Relaxed surfaces of MgZnTe2 (I-42d)

Miller indices refer to the conventional cell with roughly a = 6.3 Å, c = 12.5 Å. A slab's termination, or an adsorbate's site, needn't be the most stable one. Unless it was free, the lattice is the bulk crystal's, which may come from another functional.

A (110) slab (6 Mg, 12 Te and 6 Zn atoms), relaxed in r2SCAN:
24
Lattice="7.6777 0 0 -2.4819 7.2655 0 0 0 25.6504" pbc="T T F"
Te -1.267 6.308 6.986
Te 3.879 2.846 7.132
Mg 3.557 0.199 7.786
Zn 6.149 3.885 7.812
Te 0.149 2.725 9.424
Zn 2.695 3.557 9.365
Mg -2.403 7.191 9.355
Te 2.675 6.216 9.626
Te 3.885 2.599 11.585
Te -1.102 6.37 11.728
Mg -1.169 3.566 11.755
Zn 1.431 7.206 11.776
Mg 2.67 3.566 13.896
Te 2.737 6.37 13.922
Zn -2.408 7.206 13.874
Te 0.046 2.599 14.065
Te -1.164 6.216 16.024
Te 3.988 2.725 16.226
Zn -1.143 3.557 16.286
Mg 1.436 7.191 16.295
Zn 2.311 3.885 17.838
Mg 7.396 0.199 17.864
Te 0.04 2.846 18.519
Te 2.572 6.308 18.664

A (102) slab (10 Mg, 20 Te and 10 Zn atoms), relaxed in r2SCAN:
40
Lattice="6.316 0 0 0 17.7643 0 0 0 23.3658" pbc="T T F"
Te 4.748 2.344 7.012
Te 4.832 6.65 7.067
Te 4.67 10.948 7.147
Te 4.585 15.528 7.056
Mg 5.968 0.012 7.734
Mg 5.967 13.278 7.739
Zn 5.959 4.463 7.829
Zn 5.97 8.831 7.837
Mg 3.303 2.214 9.379
Mg 3.295 6.643 9.386
Te 1.696 8.934 9.428
Zn 3.297 11.077 9.386
Te 1.809 13.296 9.438
Zn 3.325 15.508 9.364
Te 1.598 4.427 9.529
Te 1.73 17.659 9.518
Te 4.825 15.576 11.594
Zn 0.117 17.715 11.635
Te 4.942 2.17 11.683
Zn 0.117 4.39 11.731
Mg 0.113 8.832 11.709
Te 4.705 11.053 11.683
Mg 0.113 13.273 11.657
Te 4.825 6.529 11.772
Te 1.73 4.446 13.848
Te 1.598 17.678 13.837
Te 1.809 8.809 13.928
Te 1.696 13.171 13.938
Mg 3.303 2.127 13.987
Zn 3.325 6.597 14.001
Zn 3.297 11.028 13.98
Mg 3.295 15.462 13.98
Zn 5.97 13.274 15.529
Zn 5.959 17.642 15.537
Mg 5.968 4.329 15.632
Mg 5.967 8.827 15.627
Te 4.67 11.157 16.219
Te 4.585 6.577 16.31
Te 4.832 15.455 16.298
Te 4.748 1.997 16.354

A (100) slab (8 Mg, 16 Te and 8 Zn atoms), relaxed in r2SCAN:
32
Lattice="6.316 0 0 0 12.4901 0 0 0 26.9519" pbc="T T F"
Te 1.43 7.675 8.534
Zn 3.122 9.441 8.51
Te 4.929 4.76 8.679
Te 4.816 11.203 8.662
Te 1.378 1.363 8.755
Mg 3.162 3.074 9.74
Zn 6.307 3.101 10.19
Mg 3.238 6.335 10.237
Mg 0.022 9.414 10.242
Zn 3.056 12.452 10.244
Te 4.653 1.589 11.813
Te 1.542 4.653 11.841
Te 1.743 10.87 11.927
Te 4.78 7.871 11.999
Zn 0.026 6.288 13.424
Mg 6.314 12.443 13.384
Zn 3.184 9.325 13.528
Mg 3.156 3.17 13.568
Te 4.901 4.743 15.025
Te 1.622 7.741 14.953
Te 1.495 1.533 15.139
Te 4.7 10.96 15.111
Zn 6.214 3.161 16.707
Mg 3.18 6.198 16.71
Mg 0.08 9.278 16.715
Zn 3.149 0.022 16.762
Mg 0.004 0.048 17.212
Te 4.536 1.759 18.197
Te 1.658 4.409 18.29
Te 1.771 10.852 18.273
Zn 6.28 6.171 18.442
Te 4.588 7.938 18.418

A (103) slab (12 Mg, 24 Te and 12 Zn atoms), relaxed in r2SCAN with the first 18 atoms held:
48
Lattice="11.7783 0 0 3.3868 12.1694 0 0 0 24.7483" pbc="T T F"
Mg 9.2 3.995 10.636
Mg 10.894 10.08 10.636
Te 11.753 5.045 11.071
Te 13.446 11.13 11.071
Mg 1.618 2.828 11.505
Mg 3.311 8.912 11.505
Te 4.233 3.739 11.875
Te 5.926 9.824 11.875
Zn 5.814 1.66 12.374
Zn 7.507 7.745 12.374
Te 8.303 2.485 12.809
Te 9.997 8.57 12.809
Zn 10.009 0.492 13.243
Zn 11.703 6.577 13.243
Te 0.658 1.456 13.742
Te 2.352 7.541 13.742
Mg 4.12 5.409 14.112
Mg 5.814 11.494 14.112
Te 6.925 10.255 7.333
Te 4.95 3.427 7.467
Mg 4.012 0.858 7.986
Te 9.501 2.607 8.236
Te 11.075 8.59 8.302
Mg 8.381 8.222 8.57
Mg 6.915 2.062 8.696
Te 3.371 7.28 9.201
Te 1.527 1.159 9.282
Zn 10.754 0.738 9.369
Zn 12.633 6.877 9.415
Zn 4.796 5.087 9.608
Zn 6.105 10.996 9.625
Te 7.36 6.143 10.17
Te 5.747 0.085 10.263
Te 6.634 6.541 14.523
Te 5.086 0.357 14.586
Mg 8.434 4.482 15.079
Mg 10.072 9.958 15.223
Zn 12.701 3.556 15.268
Zn 2.945 9.464 15.322
Te 12.67 11.155 15.341
Mg 7.716 1.17 15.475
Te 10.985 5.414 15.498
Zn 5.055 2.549 16.156
Zn 6.999 8.53 16.249
Te 3.136 4.162 16.422
Te 5.035 10.244 16.466
Te 7.325 3.101 17.248
Te 9.096 8.995 17.488
